Relaxed structures: P42/mnm CoGa3(111) on P-3m1 CaI2(0001)

1 cell of CoGa3(111) on 4 of CaI2(0001), with [10-1] along [11-20]; the film is strained by +2.7% and +0.5% in the plane and −0.8% along its normal. The learned potential PET-MAD placed the film on the substrate, for up to three pairs of terminations. DFT then relaxed up to 6 Å on each side of the interface, with the rest of the substrate held and the rest of the film rigid, and the same atoms of each slab alone.

The interface (12 Ca, 16 Co, 48 Ga and 24 I atoms), relaxed in r2SCAN+rVV10:
100
Lattice="8.9453 0 0 -4.4726 7.7468 0 0 0 48" pbc="T T F"
I 2.234 1.289 6.986
I 6.707 1.289 6.986
I -0.002 5.162 6.986
I 4.471 5.162 6.986
Ca 2.233 3.868 8.752
Ca 6.705 3.868 8.752
Ca -0.004 7.742 8.752
Ca 4.469 7.742 8.752
I -0.001 2.583 10.529
I 4.472 2.583 10.529
I -2.237 6.456 10.529
I 2.236 6.456 10.529
I 2.236 1.291 13.993
I 6.709 1.291 13.993
I 0 5.165 13.993
I 4.473 5.165 13.993
Ca 0 0 15.773
Ca 4.473 0 15.773
Ca -2.236 3.873 15.773
Ca 2.236 3.873 15.773
I 0 2.582 17.552
I 4.473 2.582 17.552
I -2.236 6.456 17.552
I 2.236 6.456 17.552
I 6.702 1.25 20.963
I 2.278 1.306 20.97
I 0.048 5.184 20.988
I 4.441 5.166 20.963
Ca 0.041 0.014 22.706
Ca 6.709 3.864 22.684
Ca 2.245 3.866 22.779
Ca 0.005 7.745 22.78
I -0.031 2.576 24.47
I 4.493 2.585 24.506
I -2.25 6.418 24.472
I 2.321 6.495 24.615
Co 2.279 6.481 27.449
Ga 1.204 4.299 27.508
Ga -0.144 6.699 27.496
Ga 4.398 7.735 27.766
Ga 6.17 1.052 27.895
Ga 3.995 4.834 27.883
Ga 3.412 1.971 28.132
Co 1.024 2.117 28.305
Co -2.153 7.577 28.307
Ga -1.118 2.958 28.817
Co 5.385 3.129 28.814
Ga -2.45 5.304 28.825
Ga 1.987 6.328 29.737
Ga 1.759 3.472 29.987
Ga -0.611 7.5 29.992
Ga 1.188 0.698 30.151
Ga 5.724 1.713 30.715
Ga 4.345 4.095 30.738
Co -2.164 3.923 31.017
Ga -0.157 5.073 31.429
Ga -0.639 2.234 31.645
Ga -2.849 6.093 31.65
Co 2.299 4.907 31.712
Co 0.906 7.302 31.72
Ga 3.318 7.096 32.001
Co 0.836 0.489 32.412
Ga 3.316 0.413 32.602
Ga 1.943 2.724 32.626
Ga 6.374 3.714 33.323
Ga 6.011 0.892 33.499
Ga 3.772 4.779 33.498
Ga 1.161 5.818 33.668
Ga -0.239 1.397 34.387
Ga -3.346 6.823 34.372
Co 2.219 1.29 34.601
Ga 4.218 2.428 35.055
Co 6.662 2.253 35.272
Ga 1.488 3.452 35.282
Co 5.261 4.653 35.284
Ga -0.743 7.332 35.281
Ga -1.244 4.483 35.502
Co 0.766 5.62 35.964
Ga 6.309 0.088 36.303
Ga 3.218 5.447 36.301
Ga 1.875 1.092 36.89
Ga -0.788 2.08 37.025
Ga -3.092 6.035 37.04
Ga 5.579 3.219 37.215
Ga 1.011 4.168 37.931
Ga -0.37 6.559 37.934
Co 2.092 6.389 38.26
Co 0.709 1.972 38.77
Co -2.424 7.395 38.771
Ga 4.096 7.547 38.781
Ga 5.826 0.754 39.166
Ga 3.208 1.861 39.19
Ga 3.555 4.695 39.162
Co 5.256 3.05 39.432
Ga -1.34 2.839 39.645
Ga -2.708 5.193 39.662
Ga 1.066 5.796 40.37
Ga 1.241 3.341 40.707
Ga -0.978 7.164 40.71
Ga 1.296 0.763 41.02

The strained slab of P42/mnm CoGa3(111) alone (16 Co and 48 Ga atoms), relaxed in r2SCAN+rVV10:
64
Lattice="8.9453 0 0 -4.4726 7.7468 0 0 0 26.88" pbc="T T F"
Ga 1.367 4.296 6.586
Ga -0.06 6.804 6.582
Co 2.282 6.476 6.814
Ga 4.407 7.722 6.894
Ga 4.039 4.883 7.032
Ga 6.243 1.05 7.056
Ga 3.449 1.991 7.316
Co 1.051 2.138 7.494
Co -2.103 7.586 7.495
Ga -1.086 2.949 8.033
Co 5.422 3.139 8.026
Ga -2.447 5.329 8.039
Ga 2.016 6.335 9.015
Ga 1.748 3.526 9.156
Ga -0.557 7.473 9.161
Ga 1.198 0.7 9.326
Ga 5.725 1.708 9.922
Ga 4.344 4.088 9.941
Co -2.149 3.929 10.231
Ga -0.156 5.071 10.689
Ga -0.625 2.234 10.858
Ga -2.847 6.097 10.857
Co 2.297 4.892 10.956
Co 0.896 7.297 10.963
Ga 3.318 7.092 11.263
Co 0.853 0.493 11.608
Ga 3.32 0.408 11.829
Ga 1.947 2.718 11.853
Ga 6.378 3.709 12.55
Ga 6.015 0.887 12.726
Ga 3.775 4.774 12.725
Ga 1.165 5.813 12.895
Ga -0.235 1.392 13.614
Ga -3.342 6.818 13.599
Co 2.223 1.285 13.828
Ga 4.222 2.423 14.282
Co 6.666 2.248 14.499
Ga 1.492 3.447 14.509
Co 5.265 4.648 14.511
Ga -0.739 7.327 14.508
Ga -1.24 4.478 14.729
Co 0.77 5.615 15.191
Ga 6.312 0.083 15.53
Ga 3.222 5.442 15.528
Ga 1.879 1.087 16.117
Ga -0.785 2.075 16.251
Ga -3.088 6.029 16.268
Ga 5.583 3.214 16.442
Ga 1.015 4.163 17.158
Ga -0.366 6.554 17.161
Co 2.095 6.384 17.488
Co 0.713 1.967 17.997
Co -2.42 7.39 17.998
Ga 4.099 7.542 18.008
Ga 5.83 0.749 18.393
Ga 3.212 1.856 18.417
Ga 3.559 4.69 18.389
Co 5.26 3.045 18.659
Ga -1.336 2.834 18.872
Ga -2.705 5.188 18.889
Ga 1.07 5.791 19.597
Ga 1.245 3.336 19.934
Ga -0.974 7.159 19.937
Ga 1.3 0.758 20.247

The interface (12 Ca, 16 Co, 48 Ga and 24 I atoms), relaxed in r2SCAN+rVV10:
100
Lattice="8.9453 0 0 -4.4726 7.7468 0 0 0 48" pbc="T T F"
I 2.234 1.289 7.054
I 6.707 1.289 7.054
I -0.002 5.162 7.054
I 4.471 5.162 7.054
Ca 2.233 3.868 8.82
Ca 6.705 3.868 8.82
Ca -0.004 7.742 8.82
Ca 4.469 7.742 8.82
I -0.001 2.583 10.597
I 4.472 2.583 10.597
I -2.237 6.456 10.597
I 2.236 6.456 10.597
I 2.236 1.291 14.061
I 6.709 1.291 14.061
I 0 5.165 14.061
I 4.473 5.165 14.061
Ca 0 0 15.84
Ca 4.473 0 15.84
Ca -2.236 3.873 15.84
Ca 2.236 3.873 15.84
I 0 2.582 17.619
I 4.473 2.582 17.619
I -2.236 6.456 17.619
I 2.236 6.456 17.619
I 2.258 1.294 20.958
I 6.757 1.352 21.025
I 0.002 5.157 21.029
I 4.557 5.162 21.026
Ca 4.502 0.039 22.726
Ca 2.292 3.865 22.727
Ca 0.035 0.011 22.75
Ca -2.194 3.889 22.894
I 0.119 2.559 24.548
I 2.236 6.446 24.495
I -2.187 6.557 24.549
I 4.465 2.569 24.555
Ga -1.879 4.066 27.496
Ga 4.967 5.418 27.644
Ga 7.157 1.573 27.653
Ga 3.071 6.926 27.951
Ga 0.887 2.028 28.717
Ga -2.257 7.481 28.701
Co 3.238 1.856 28.922
Ga 4.911 0.197 29.118
Ga 2.652 4.143 29.104
Ga 5.251 3.01 29.337
Co -1.142 2.925 29.559
Ga -0.087 5.119 29.583
Co -2.516 5.276 29.561
Co 1.942 6.277 30.006
Ga 7.464 0.749 30.442
Ga 4.379 6.069 30.444
Ga 2.956 1.697 31.144
Ga 0.389 2.845 31.298
Ga -1.825 6.639 31.306
Ga 6.664 3.837 31.475
Ga 2.183 4.83 32.045
Ga 0.811 7.178 32.058
Co 3.249 7.036 32.385
Ga 0.797 0.449 32.823
Co 3.249 0.263 33.081
Ga 7.02 1.462 33.091
Co 1.848 2.662 33.093
Ga 4.789 5.342 33.09
Ga 4.288 2.493 33.311
Co 6.295 3.626 33.766
Ga -0.189 3.535 33.975
Ga -1.562 5.845 33.999
Ga 2.87 6.836 34.697
Ga 4.739 0.154 34.871
Ga 2.506 4.014 34.873
Ga 2.13 1.193 35.042
Ga 6.567 2.198 35.746
Ga 5.201 4.519 35.761
Co -1.285 4.411 35.975
Ga 0.706 5.56 36.38
Co 6.221 0.017 36.633
Co 3.142 5.362 36.626
Ga 0.213 2.687 36.703
Ga -2.036 6.562 36.716
Ga 4.202 7.57 36.923
Co 1.724 0.983 37.343
Ga 4.177 0.804 37.659
Ga 2.784 3.201 37.662
Ga -1.625 4.211 38.247
Ga 6.852 1.385 38.395
Ga 4.642 5.209 38.388
Ga 1.995 6.295 38.58
Ga 0.644 1.94 39.517
Ga -2.46 7.316 39.518
Co 3.085 1.77 39.577
Co -1.479 2.773 40.087
Co -2.802 5.061 40.088
Ga 5.067 2.912 40.212
Ga 4.492 0.047 40.511
Ga 2.29 3.849 40.513
Ga -0.368 4.937 40.647
Co 1.743 6.161 40.807
Ga 7.183 0.6 40.971
Ga 4.117 5.905 40.957

The strained slab of P42/mnm CoGa3(111) alone (16 Co and 48 Ga atoms), relaxed in r2SCAN+rVV10:
64
Lattice="8.9453 0 0 -4.4726 7.7468 0 0 0 26.88" pbc="T T F"
Ga -1.864 4.075 6.734
Ga 7.192 1.579 6.901
Ga 4.982 5.429 6.895
Ga 3.077 6.926 7.244
Ga 0.886 2.021 8.012
Ga -2.265 7.481 7.994
Co 3.237 1.853 8.21
Ga 4.913 0.202 8.422
Ga 2.658 4.14 8.407
Ga 5.258 3.013 8.57
Co -1.15 2.928 8.83
Co -2.515 5.267 8.833
Ga -0.089 5.116 8.868
Co 1.938 6.274 9.297
Ga 7.464 0.748 9.716
Ga 4.38 6.068 9.718
Ga 2.938 1.687 10.427
Ga 0.371 2.848 10.581
Ga -1.829 6.621 10.589
Ga 6.641 3.822 10.748
Ga 2.174 4.824 11.329
Ga 0.803 7.17 11.345
Co 3.242 7.031 11.665
Ga 0.787 0.442 12.098
Co 3.235 0.254 12.36
Ga 7.006 1.453 12.37
Co 1.834 2.653 12.372
Ga 4.776 5.333 12.37
Ga 4.274 2.484 12.59
Co 6.282 3.617 13.045
Ga -0.202 3.526 13.255
Ga -1.575 5.836 13.279
Ga 2.856 6.827 13.976
Ga 4.726 0.145 14.151
Ga 2.492 4.005 14.152
Ga 2.116 1.184 14.321
Ga 6.553 2.189 15.025
Ga 5.187 4.51 15.04
Co -1.299 4.402 15.254
Ga 0.692 5.551 15.659
Co 6.207 0.008 15.912
Co 3.129 5.353 15.905
Ga 0.199 2.679 15.982
Ga -2.05 6.554 15.995
Ga 4.188 7.561 16.203
Co 1.71 0.974 16.622
Ga 4.164 0.795 16.939
Ga 2.77 3.192 16.941
Ga -1.639 4.202 17.526
Ga 6.838 1.376 17.674
Ga 4.628 5.2 17.668
Ga 1.981 6.287 17.859
Ga 0.63 1.931 18.796
Ga -2.474 7.307 18.797
Co 3.071 1.761 18.856
Co -1.493 2.764 19.366
Co -2.815 5.052 19.367
Ga 5.054 2.903 19.492
Ga 4.478 0.038 19.79
Ga 2.276 3.841 19.792
Ga -0.382 4.928 19.926
Co 1.729 6.152 20.086
Ga 4.103 5.897 20.237
Ga 7.169 0.591 20.25

The interface (12 Ca, 16 Co, 48 Ga and 24 I atoms), relaxed in r2SCAN+rVV10:
100
Lattice="8.9453 0 0 -4.4726 7.7468 0 0 0 48" pbc="T T F"
I 2.234 1.289 6.778
I 6.707 1.289 6.778
I -0.002 5.162 6.778
I 4.471 5.162 6.778
Ca 2.233 3.868 8.544
Ca 6.705 3.868 8.544
Ca -0.004 7.742 8.544
Ca 4.469 7.742 8.544
I -0.001 2.583 10.321
I 4.472 2.583 10.321
I -2.237 6.456 10.321
I 2.236 6.456 10.321
I 2.236 1.291 13.786
I 6.709 1.291 13.786
I 0 5.165 13.786
I 4.473 5.165 13.786
Ca 0 0 15.565
Ca 4.473 0 15.565
Ca -2.236 3.873 15.565
Ca 2.236 3.873 15.565
I 0 2.582 17.344
I 4.473 2.582 17.344
I -2.236 6.456 17.344
I 2.236 6.456 17.344
I 0.036 5.158 20.748
I 4.495 5.181 20.726
I 2.247 1.265 20.768
I 6.742 1.258 20.768
Ca -2.234 3.875 22.484
Ca 2.299 3.869 22.495
Ca 0.019 7.736 22.538
Ca -4.45 7.714 22.563
I 0.028 2.618 24.233
I 4.512 2.578 24.292
I -2.193 6.419 24.293
I 2.231 6.412 24.328
Ga -0.439 1.492 27.191
Ga 4.27 6.728 27.246
Ga 2.223 2.245 27.994
Ga -0.896 7.488 28.03
Co 4.543 1.941 28.211
Ga 6.626 3.278 28.334
Ga 6.304 0.367 28.419
Ga 4.058 4.254 28.416
Ga 1.179 5.175 28.841
Co 0.16 2.967 28.892
Co -1.191 5.338 28.958
Co 3.201 6.326 29.419
Ga -3.259 6.144 29.663
Ga -0.198 0.801 29.829
Ga 4.277 1.756 30.438
Ga 1.68 2.889 30.614
Ga -0.495 6.675 30.636
Ga -1.002 3.85 30.78
Ga 3.505 4.861 31.327
Ga 2.103 7.263 31.364
Co 4.564 7.074 31.719
Ga 2.096 0.491 32.146
Co 4.543 0.301 32.402
Ga -0.627 1.49 32.425
Co 3.152 2.718 32.39
Ga -2.861 5.367 32.355
Ga 5.572 2.507 32.687
Co -1.368 3.654 33.078
Ga 1.093 3.563 33.288
Ga -0.28 5.873 33.312
Ga 4.151 6.864 34.009
Ga 6.021 0.182 34.184
Ga 3.788 4.042 34.185
Ga 3.411 1.221 34.354
Ga -1.097 2.226 35.058
Ga -2.462 4.547 35.073
Co -0.004 4.439 35.287
Ga 1.995 5.578 35.741
Ga 1.508 2.719 35.945
Co 4.423 5.386 35.938
Co 7.494 0.048 35.959
Ga -0.741 6.594 35.984
Ga -3.48 7.598 36.237
Co 3.007 1.004 36.651
Ga 5.465 0.834 36.999
Ga 4.074 3.23 36.981
Ga -0.35 4.216 37.568
Ga 8.095 1.399 37.743
Ga 5.909 5.209 37.697
Ga 3.305 6.326 37.906
Ga 1.878 1.949 38.585
Ga -1.234 7.305 38.678
Co 4.349 1.811 38.917
Co -1.531 5.111 39.391
Co -0.191 2.778 39.467
Ga 6.341 2.983 39.505
Ga 5.741 0.052 39.891
Ga 3.545 3.906 39.866
Ga 0.849 5.047 39.986
Co 3.006 6.187 40.128
Ga 5.406 5.992 40.279
Ga 8.384 0.599 40.374
Ga 3.479 1.137 41.065
Ga 1.332 2.48 41.203

The strained slab of P42/mnm CoGa3(111) alone (16 Co and 48 Ga atoms), relaxed in r2SCAN+rVV10:
64
Lattice="8.9453 0 0 -4.4726 7.7468 0 0 0 28" pbc="T T F"
Ga -0.484 1.526 6.98
Ga 4.302 6.743 7.057
Ga 2.215 2.237 7.807
Ga -0.922 7.497 7.866
Co 4.534 1.942 8.05
Ga 6.279 0.357 8.248
Ga 6.601 3.282 8.18
Ga 4.035 4.244 8.247
Co 0.151 2.977 8.694
Ga 1.171 5.182 8.654
Co -1.196 5.338 8.786
Co 3.195 6.327 9.223
Ga -3.265 6.147 9.478
Ga -0.187 0.798 9.61
Ga 4.274 1.763 10.269
Ga 1.675 2.898 10.422
Ga -0.494 6.674 10.461
Ga -1.002 3.851 10.598
Ga 3.488 4.874 11.151
Ga 2.102 7.277 11.175
Co 4.557 7.081 11.529
Ga 2.085 0.499 11.965
Co 4.535 0.307 12.221
Ga -0.639 1.499 12.221
Co 3.14 2.724 12.207
Ga -2.872 5.372 12.167
Ga 5.562 2.513 12.514
Co -1.376 3.659 12.893
Ga 1.085 3.568 13.102
Ga -0.288 5.879 13.126
Ga 4.143 6.87 13.823
Ga 6.013 0.188 13.998
Ga 3.78 4.048 13.999
Ga 3.403 1.226 14.168
Ga -1.104 2.231 14.873
Ga -2.47 4.552 14.887
Co -0.011 4.445 15.102
Ga 1.987 5.583 15.555
Co 7.486 0.053 15.773
Ga 1.5 2.724 15.759
Co 4.416 5.391 15.753
Ga -0.748 6.6 15.798
Ga -3.488 7.604 16.051
Co 2.999 1.009 16.466
Ga 5.457 0.839 16.814
Ga 4.066 3.236 16.796
Ga -0.357 4.222 17.383
Ga 5.901 5.215 17.512
Ga 8.087 1.405 17.557
Ga 3.297 6.331 17.721
Ga 1.87 1.954 18.399
Ga -1.242 7.311 18.493
Co 4.342 1.817 18.731
Co -1.538 5.116 19.205
Co -0.198 2.783 19.281
Ga 6.333 2.988 19.32
Ga 5.733 0.057 19.705
Ga 3.537 3.911 19.681
Ga 0.842 5.053 19.801
Co 2.998 6.193 19.943
Ga 5.398 5.997 20.093
Ga 8.377 0.605 20.188
Ga 3.471 1.143 20.879
Ga 1.325 2.486 21.018
